Relaxed surfaces of SbSe7Y6Ca2 (Fm-3m)

Miller indices refer to the conventional cell with roughly a = 11.6 Å. A slab's termination, or an adsorbate's site, needn't be the most stable one. Unless it was free, the lattice is the bulk crystal's, which may come from another functional.

A (100) slab (4 Ca, 2 Sb, 14 Se and 12 Y atoms), relaxed in PBEsol with the first 16 atoms held:
32
Lattice="8.1765 0 0 0 8.1765 0 0 0 24.0635" pbc="T T F"
Y 4.088 4.088 10.45
Ca 4.088 0 10.541
Se 2.044 2.044 10.541
Se 6.132 2.044 10.541
Ca 0 4.088 10.541
Se 2.044 6.132 10.541
Se 6.132 6.132 10.541
Y 0 0 10.632
Se 0 0 13.432
Se 4.088 0 13.432
Y 1.98 1.98 13.432
Y 6.197 1.98 13.432
Se 0 4.088 13.432
Sb 4.088 4.088 13.432
Y 1.98 6.197 13.432
Y 6.197 6.197 13.432
Sb 0 0 7.297
Se 4.088 4.088 7.426
Se 4.088 0 7.578
Se 0 4.088 7.578
Y 2.087 2.087 7.835
Y 6.089 2.087 7.835
Y 2.087 6.089 7.835
Y 6.089 6.089 7.835
Y 0 0 16.104
Ca 4.088 0 16.244
Ca 0 4.088 16.244
Y 4.088 4.088 16.243
Se 2.037 2.037 16.425
Se 6.14 2.037 16.425
Se 2.037 6.14 16.425
Se 6.14 6.14 16.425
